Relaxed structures from a DFT study of Zn on Ga's site at the antiphase boundary on (110) in GaSb (F-43m)

They can include metastable forms, forms that only their symmetry keeps from distorting, and reference structures, such as a clean host or a free molecule. Many lattices were held, and may come from another functional. Learned potentials proposed many of the starting structures, and made any amorphous part.

A periodic cell with the fault and a point defect at one site (63 Ga, 64 Sb and 1 Zn atoms, charge -1), relaxed in r2SCAN:
128
Lattice="8.673 -6.1327 0 8.673 6.1327 0 0 0 34.7238" pbc="T T T"
Ga 6.507 -3.022 1.092
Ga 10.841 -3.023 1.092
Sb 4.335 -1.49 1.079
Sb 8.674 -1.485 1.078
Sb 13.013 -1.49 1.078
Ga 6.509 3.108 1.085
Ga 10.839 3.109 1.085
Sb 8.673 4.648 1.066
Ga 4.325 0.051 3.249
Ga 13.022 0.051 3.249
Sb 6.5 1.573 3.249
Sb 10.847 1.573 3.248
Ga 8.673 -6.109 3.257
Sb 6.515 -4.548 3.258
Sb 10.832 -4.549 3.258
Ga 8.674 0.043 3.258
Ga 6.481 -2.991 5.429
Ga 10.866 -2.991 5.428
Sb 4.322 -1.456 5.423
Sb 8.673 -1.48 5.426
Sb 13.024 -1.456 5.423
Ga 6.529 3.153 5.391
Ga 10.817 3.153 5.391
Sb 8.673 4.685 5.441
Sb 2.147 1.492 7.503
Sb 6.509 1.505 7.5
Sb 10.838 1.506 7.5
Sb 15.201 1.49 7.503
Zn 8.674 6.129 7.635
Ga 4.325 -0.017 7.683
Ga 8.673 -0.044 7.681
Ga 13.022 -0.017 7.683
Ga 8.673 4.712 9.547
Ga 4.323 -1.482 9.636
Ga 8.673 -1.489 9.643
Ga 13.023 -1.481 9.636
Sb 6.493 -3.024 9.822
Sb 10.853 -3.024 9.822
Sb 6.526 3.111 9.838
Sb 10.819 3.111 9.839
Sb 4.325 -0.067 11.908
Sb 8.674 -0.061 11.906
Sb 13.022 -0.067 11.909
Ga 2.153 1.46 11.922
Ga 6.493 1.457 11.919
Ga 10.854 1.457 11.919
Ga 15.193 1.461 11.922
Sb 8.673 6.047 11.892
Sb 6.506 -3.112 14.081
Sb 10.841 -3.112 14.081
Ga 4.333 -1.582 14.079
Ga 8.674 -1.576 14.078
Ga 13.015 -1.582 14.079
Sb 6.51 3.017 14.081
Sb 10.837 3.018 14.081
Ga 8.674 4.566 14.08
Ga 2.169 1.489 16.246
Ga 6.506 1.487 16.246
Ga 10.842 1.488 16.246
Ga 15.179 1.489 16.246
Sb 4.337 -0.048 16.254
Sb 8.674 -0.048 16.257
Sb 13.011 -0.048 16.254
Sb 8.674 6.086 16.263
Sb 6.505 -3.114 18.422
Sb 10.843 -3.114 18.422
Ga 4.337 -1.577 18.42
Ga 8.674 -1.579 18.422
Ga 13.011 -1.577 18.421
Sb 6.506 3.019 18.422
Sb 10.842 3.019 18.422
Ga 8.674 4.556 18.426
Sb 4.338 -0.046 20.596
Sb 8.674 -0.047 20.596
Sb 13.01 -0.046 20.596
Ga 2.17 1.491 20.591
Ga 6.506 1.491 20.59
Ga 10.842 1.491 20.59
Ga 15.178 1.491 20.591
Sb 8.674 6.087 20.6
Ga 4.337 -1.603 22.748
Ga 8.674 -1.604 22.748
Ga 13.01 -1.603 22.748
Ga 8.674 4.528 22.749
Sb 6.505 -3.134 22.776
Sb 10.842 -3.134 22.776
Sb 6.505 2.998 22.775
Sb 10.842 2.998 22.775
Sb 8.673 -6.104 24.859
Sb 4.337 0.03 24.86
Sb 8.673 0.029 24.859
Sb 13.01 0.03 24.86
Ga 6.506 -4.547 25.042
Ga 10.841 -4.547 25.042
Ga 6.506 1.586 25.041
Ga 10.841 1.586 25.041
Ga 6.505 -3.13 27.018
Ga 10.842 -3.129 27.018
Ga 6.505 3.003 27.017
Ga 10.841 3.003 27.017
Sb 4.337 -1.573 27.198
Sb 8.673 -1.573 27.198
Sb 13.01 -1.573 27.198
Sb 8.673 4.56 27.197
Ga 8.674 -6.07 29.306
Sb 6.505 -4.54 29.284
Sb 10.842 -4.54 29.284
Ga 4.337 0.061 29.309
Ga 8.674 0.061 29.31
Ga 13.01 0.061 29.309
Sb 6.505 1.592 29.282
Sb 10.842 1.592 29.282
Ga 6.505 -3.031 31.469
Ga 10.843 -3.031 31.469
Sb 4.337 -1.493 31.462
Sb 8.674 -1.494 31.462
Sb 13.011 -1.493 31.462
Ga 6.505 3.102 31.466
Ga 10.843 3.102 31.466
Sb 8.674 4.638 31.455
Ga 8.674 -6.093 33.627
Sb 6.506 -4.556 33.638
Sb 10.842 -4.556 33.638
Ga 4.336 0.04 33.637
Ga 8.674 0.041 33.635
Ga 13.012 0.04 33.637
Sb 6.505 1.575 33.634
Sb 10.843 1.576 33.635

A periodic cell with the fault and a point defect at one site (63 Ga, 64 Sb and 1 Zn atoms, charge -1), relaxed in r2SCAN:
128
Lattice="8.673 -6.1327 0 8.673 6.1327 0 0 0 34.7238" pbc="T T T"
Ga 6.519 -3.018 1.085
Ga 10.842 -3.043 1.101
Sb 4.345 -1.496 1.076
Sb 8.684 -1.482 1.086
Sb 12.999 -1.483 1.087
Ga 6.492 3.115 1.085
Ga 10.842 3.112 1.091
Sb 8.666 4.637 1.076
Ga 8.701 -6.073 3.234
Sb 6.519 -4.547 3.249
Ga 4.309 0.059 3.233
Sb 6.491 1.586 3.249
Sb 10.842 1.565 3.248
Sb 10.842 -4.534 3.276
Ga 8.652 0.048 3.273
Ga 13.031 0.048 3.273
Ga 6.519 -2.957 5.392
Zn 10.845 -2.987 5.397
Sb 4.332 -1.464 5.414
Sb 8.704 -1.487 5.415
Sb 12.983 -1.485 5.415
Ga 10.843 3.143 5.39
Ga 6.493 3.176 5.393
Sb 8.68 4.669 5.414
Sb 2.169 1.521 7.469
Sb 6.492 1.502 7.488
Sb 10.842 1.485 7.488
Sb 15.191 1.502 7.488
Ga 8.654 -0.054 7.644
Ga 13.03 -0.053 7.644
Ga 4.308 -0.041 7.679
Ga 8.703 6.092 7.678
Ga 4.349 -1.489 9.63
Ga 8.685 -1.475 9.625
Ga 12.998 -1.475 9.625
Ga 8.663 4.644 9.629
Sb 6.52 -3.033 9.827
Sb 10.842 -3.046 9.822
Sb 6.491 3.1 9.827
Sb 10.842 3.1 9.819
Sb 4.334 -0.071 11.903
Sb 8.674 -0.066 11.902
Sb 13.01 -0.065 11.901
Ga 2.169 1.467 11.928
Ga 6.502 1.459 11.923
Ga 10.842 1.464 11.922
Ga 15.182 1.458 11.924
Sb 8.678 6.061 11.903
Sb 6.507 -3.113 14.081
Sb 10.842 -3.114 14.089
Ga 4.338 -1.577 14.08
Ga 8.675 -1.575 14.079
Ga 13.009 -1.576 14.078
Sb 6.504 3.02 14.081
Sb 10.842 3.02 14.082
Ga 8.673 4.555 14.08
Ga 6.505 1.49 16.249
Ga 10.842 1.489 16.249
Ga 15.179 1.49 16.249
Sb 4.337 -0.047 16.256
Sb 8.673 -0.046 16.255
Sb 13.011 -0.046 16.255
Ga 2.169 1.489 16.254
Sb 8.674 6.086 16.256
Sb 6.506 -3.112 18.423
Sb 10.842 -3.112 18.426
Ga 4.338 -1.576 18.424
Ga 8.674 -1.576 18.424
Ga 13.011 -1.576 18.423
Sb 6.505 3.02 18.423
Sb 10.842 3.02 18.422
Ga 8.674 4.556 18.424
Sb 4.337 -0.045 20.597
Sb 8.674 -0.044 20.598
Sb 13.011 -0.044 20.597
Ga 2.169 1.493 20.595
Ga 6.505 1.493 20.593
Ga 10.842 1.493 20.593
Ga 15.179 1.493 20.593
Sb 8.674 6.088 20.598
Sb 6.506 -3.132 22.777
Sb 10.842 -3.132 22.777
Ga 4.338 -1.601 22.751
Ga 8.674 -1.601 22.751
Ga 13.011 -1.601 22.751
Sb 6.505 3.001 22.777
Sb 10.842 3.001 22.777
Ga 8.674 4.531 22.751
Sb 8.674 -6.101 24.861
Sb 4.337 0.032 24.861
Sb 8.674 0.032 24.861
Sb 13.011 0.032 24.861
Ga 6.506 -4.544 25.045
Ga 10.842 -4.544 25.044
Ga 6.506 1.588 25.045
Ga 10.842 1.588 25.045
Ga 6.506 -3.126 27.02
Ga 10.842 -3.126 27.019
Ga 6.505 3.006 27.021
Ga 10.842 3.006 27.021
Sb 4.337 -1.57 27.2
Sb 8.674 -1.57 27.201
Sb 13.01 -1.57 27.201
Sb 8.673 4.563 27.2
Ga 8.674 -6.068 29.313
Sb 6.506 -4.537 29.285
Sb 10.842 -4.538 29.282
Ga 4.337 0.064 29.313
Ga 8.673 0.065 29.315
Ga 13.011 0.064 29.315
Sb 6.504 1.595 29.285
Sb 10.842 1.594 29.285
Ga 6.507 -3.029 31.472
Ga 10.842 -3.029 31.468
Sb 4.338 -1.493 31.462
Sb 8.674 -1.49 31.465
Sb 13.009 -1.49 31.466
Ga 6.503 3.104 31.472
Ga 10.842 3.105 31.471
Sb 8.673 4.64 31.462
Ga 8.677 -6.093 33.639
Sb 6.509 -4.558 33.637
Sb 10.842 -4.552 33.632
Ga 4.333 0.04 33.639
Ga 8.673 0.043 33.645
Ga 13.01 0.042 33.645
Sb 6.501 1.575 33.638
Sb 10.842 1.578 33.638

A periodic cell with the fault and a point defect at one site (63 Ga, 64 Sb and 1 Zn atoms, charge -1), relaxed in r2SCAN:
128
Lattice="8.673 -6.1327 0 8.673 6.1327 0 0 0 34.7238" pbc="T T T"
Ga 6.486 -3.013 1.107
Ga 10.861 -3.013 1.107
Sb 4.323 -1.477 1.077
Sb 8.673 -1.494 1.076
Sb 13.023 -1.476 1.077
Ga 6.533 3.133 1.068
Ga 10.813 3.133 1.068
Sb 8.673 4.672 1.103
Zn 8.676 -6.083 3.244
Sb 6.539 -4.572 3.237
Sb 10.811 -4.57 3.238
Ga 4.324 0.089 3.236
Ga 8.673 0.056 3.237
Ga 13.023 0.09 3.236
Sb 6.51 1.589 3.238
Sb 10.836 1.588 3.238
Ga 6.483 -2.993 5.352
Ga 10.862 -2.992 5.353
Sb 4.322 -1.461 5.403
Sb 8.672 -1.481 5.403
Sb 13.023 -1.461 5.402
Ga 6.532 3.151 5.396
Ga 10.814 3.15 5.396
Sb 8.673 4.684 5.388
Sb 2.158 1.499 7.477
Sb 6.496 1.486 7.488
Sb 10.849 1.485 7.488
Sb 15.186 1.499 7.477
Ga 4.322 -0.056 7.664
Ga 8.672 -0.059 7.658
Ga 13.023 -0.056 7.664
Ga 8.672 6.055 7.654
Ga 4.331 -1.486 9.631
Ga 8.672 -1.484 9.631
Ga 13.013 -1.486 9.631
Ga 8.672 4.657 9.64
Sb 6.503 -3.038 9.819
Sb 10.841 -3.038 9.819
Sb 6.508 3.092 9.824
Sb 10.836 3.092 9.824
Sb 4.335 -0.072 11.904
Sb 8.672 -0.073 11.905
Sb 13.01 -0.072 11.904
Ga 2.167 1.46 11.924
Ga 6.504 1.457 11.926
Ga 10.84 1.457 11.926
Ga 15.177 1.46 11.924
Sb 8.672 6.062 11.913
Sb 6.504 -3.116 14.083
Sb 10.842 -3.116 14.083
Ga 4.336 -1.579 14.083
Ga 8.673 -1.581 14.083
Ga 13.01 -1.579 14.083
Sb 6.505 3.016 14.084
Sb 10.841 3.016 14.084
Ga 8.673 4.553 14.089
Sb 4.337 -0.049 16.258
Sb 8.674 -0.05 16.257
Sb 13.01 -0.049 16.258
Ga 2.169 1.487 16.253
Ga 6.505 1.487 16.253
Ga 10.842 1.487 16.253
Ga 15.178 1.487 16.253
Sb 8.674 6.084 16.261
Sb 6.506 -3.114 18.425
Sb 10.843 -3.114 18.425
Ga 4.337 -1.578 18.427
Ga 8.674 -1.578 18.428
Ga 13.011 -1.578 18.428
Sb 6.506 3.018 18.425
Sb 10.842 3.018 18.425
Ga 8.674 4.555 18.43
Sb 4.338 -0.046 20.599
Sb 8.675 -0.046 20.6
Sb 13.012 -0.046 20.599
Ga 2.17 1.491 20.597
Ga 6.506 1.491 20.597
Ga 10.843 1.491 20.597
Ga 15.18 1.491 20.597
Sb 8.675 6.087 20.6
Sb 6.507 -3.133 22.779
Sb 10.844 -3.133 22.78
Ga 4.339 -1.602 22.755
Ga 8.675 -1.603 22.755
Ga 13.012 -1.602 22.755
Sb 6.507 2.999 22.779
Sb 10.844 2.999 22.779
Ga 8.675 4.53 22.754
Sb 8.676 -6.102 24.86
Sb 4.339 0.031 24.863
Sb 8.676 0.031 24.864
Sb 13.013 0.031 24.863
Ga 6.508 -4.545 25.049
Ga 10.844 -4.545 25.05
Ga 6.508 1.587 25.049
Ga 10.844 1.587 25.049
Ga 6.507 -3.126 27.025
Ga 10.844 -3.126 27.025
Ga 6.508 3.007 27.023
Ga 10.844 3.007 27.023
Sb 4.339 -1.57 27.203
Sb 8.676 -1.571 27.203
Sb 13.013 -1.57 27.203
Sb 8.676 4.564 27.2
Ga 8.675 -6.066 29.312
Sb 6.507 -4.535 29.289
Sb 10.843 -4.535 29.29
Ga 4.337 0.065 29.318
Ga 8.675 0.067 29.316
Ga 13.013 0.065 29.317
Sb 6.506 1.595 29.286
Sb 10.844 1.595 29.286
Ga 6.506 -3.025 31.479
Ga 10.842 -3.024 31.479
Sb 4.334 -1.492 31.466
Sb 8.674 -1.488 31.466
Sb 13.014 -1.492 31.466
Ga 6.51 3.106 31.472
Ga 10.838 3.106 31.472
Sb 8.674 4.647 31.458
Sb 6.515 -4.547 33.646
Sb 10.832 -4.547 33.646
Ga 8.673 0.049 33.643
Ga 4.324 0.051 33.638
Ga 13.023 0.051 33.637
Sb 6.497 1.574 33.635
Sb 10.849 1.574 33.635
Ga 8.674 -6.107 33.651

A periodic cell with the fault and a point defect at one site (63 Ga, 64 Sb and 1 Zn atoms, charge -1), relaxed in r2SCAN:
128
Lattice="8.673 -6.1327 0 8.673 6.1327 0 0 0 34.7238" pbc="T T T"
Ga 6.521 -2.971 1.07
Zn 10.848 -3.01 1.074
Sb 4.333 -1.473 1.066
Sb 8.709 -1.501 1.066
Sb 12.981 -1.498 1.067
Ga 10.843 3.129 1.07
Ga 6.494 3.161 1.07
Sb 8.68 4.66 1.066
Ga 8.7 -6.069 3.24
Sb 6.52 -4.543 3.227
Sb 10.843 -4.533 3.208
Ga 4.312 0.063 3.24
Ga 8.654 0.052 3.198
Ga 13.032 0.053 3.2
Sb 6.493 1.59 3.227
Sb 10.842 1.571 3.228
Ga 6.519 -2.994 5.377
Ga 10.843 -3.014 5.362
Sb 4.346 -1.477 5.405
Sb 8.683 -1.462 5.393
Sb 13.002 -1.463 5.393
Ga 6.493 3.139 5.377
Ga 10.843 3.137 5.37
Sb 8.667 4.655 5.405
Sb 2.169 1.5 7.488
Sb 6.502 1.491 7.485
Sb 10.842 1.495 7.483
Sb 15.182 1.491 7.485
Ga 4.333 -0.061 7.663
Ga 8.674 -0.061 7.657
Ga 13.01 -0.061 7.657
Ga 8.679 6.071 7.663
Ga 4.338 -1.484 9.635
Ga 8.676 -1.482 9.632
Ga 13.009 -1.482 9.632
Ga 8.674 4.649 9.635
Sb 6.507 -3.039 9.823
Sb 10.842 -3.04 9.831
Sb 6.504 3.094 9.823
Sb 10.842 3.093 9.825
Sb 4.337 -0.072 11.908
Sb 8.673 -0.072 11.906
Sb 13.011 -0.071 11.906
Ga 2.169 1.459 11.933
Ga 6.505 1.46 11.928
Ga 10.842 1.458 11.928
Ga 15.179 1.46 11.928
Sb 8.674 6.061 11.908
Sb 6.506 -3.117 14.086
Sb 10.842 -3.116 14.089
Ga 4.337 -1.58 14.087
Ga 8.673 -1.579 14.087
Ga 13.01 -1.579 14.086
Sb 6.505 3.016 14.086
Sb 10.842 3.016 14.086
Ga 8.673 4.553 14.088
Sb 4.337 -0.05 16.26
Sb 8.673 -0.05 16.261
Sb 13.01 -0.05 16.26
Ga 2.169 1.487 16.258
Ga 6.505 1.486 16.257
Ga 10.842 1.486 16.257
Ga 15.179 1.486 16.257
Sb 8.674 6.082 16.261
Sb 6.506 -3.116 18.428
Sb 10.842 -3.115 18.428
Ga 4.337 -1.579 18.431
Ga 8.673 -1.579 18.432
Ga 13.01 -1.579 18.431
Sb 6.505 3.017 18.428
Sb 10.842 3.017 18.428
Ga 8.673 4.553 18.432
Sb 4.337 -0.048 20.602
Sb 8.673 -0.048 20.603
Sb 13.01 -0.048 20.602
Ga 2.169 1.489 20.6
Ga 6.505 1.489 20.602
Ga 10.842 1.489 20.602
Ga 15.178 1.49 20.602
Sb 8.674 6.085 20.603
Sb 6.505 -3.135 22.782
Sb 10.842 -3.134 22.779
Ga 4.337 -1.604 22.759
Ga 8.673 -1.604 22.76
Ga 13.01 -1.603 22.76
Sb 6.505 2.998 22.782
Sb 10.842 2.997 22.783
Ga 8.673 4.528 22.759
Sb 8.673 -6.102 24.865
Sb 4.336 0.031 24.865
Sb 8.672 0.03 24.867
Sb 13.01 0.031 24.866
Ga 10.841 -4.545 25.05
Ga 6.506 -4.545 25.054
Ga 6.504 1.587 25.054
Ga 10.841 1.586 25.055
Ga 6.507 -3.125 27.029
Ga 10.841 -3.124 27.022
Ga 6.503 3.007 27.029
Ga 10.841 3.008 27.028
Sb 4.337 -1.571 27.204
Sb 8.674 -1.568 27.209
Sb 13.009 -1.568 27.208
Sb 8.672 4.562 27.205
Ga 8.677 -6.064 29.318
Sb 6.508 -4.536 29.29
Sb 10.841 -4.531 29.282
Ga 4.332 0.067 29.318
Ga 8.673 0.07 29.325
Ga 13.01 0.069 29.325
Sb 6.501 1.597 29.291
Sb 10.841 1.6 29.291
Ga 6.519 -3.015 31.471
Ga 10.842 -3.042 31.484
Sb 4.344 -1.493 31.463
Sb 8.684 -1.481 31.474
Sb 12.999 -1.48 31.474
Ga 6.492 3.118 31.472
Ga 10.842 3.115 31.478
Sb 8.666 4.64 31.463
Ga 8.701 -6.064 33.62
Sb 6.519 -4.539 33.637
Ga 4.311 0.068 33.619
Sb 6.493 1.593 33.636
Sb 10.842 1.575 33.636
Sb 10.842 -4.527 33.66
Ga 8.654 0.056 33.66
Ga 13.03 0.056 33.659
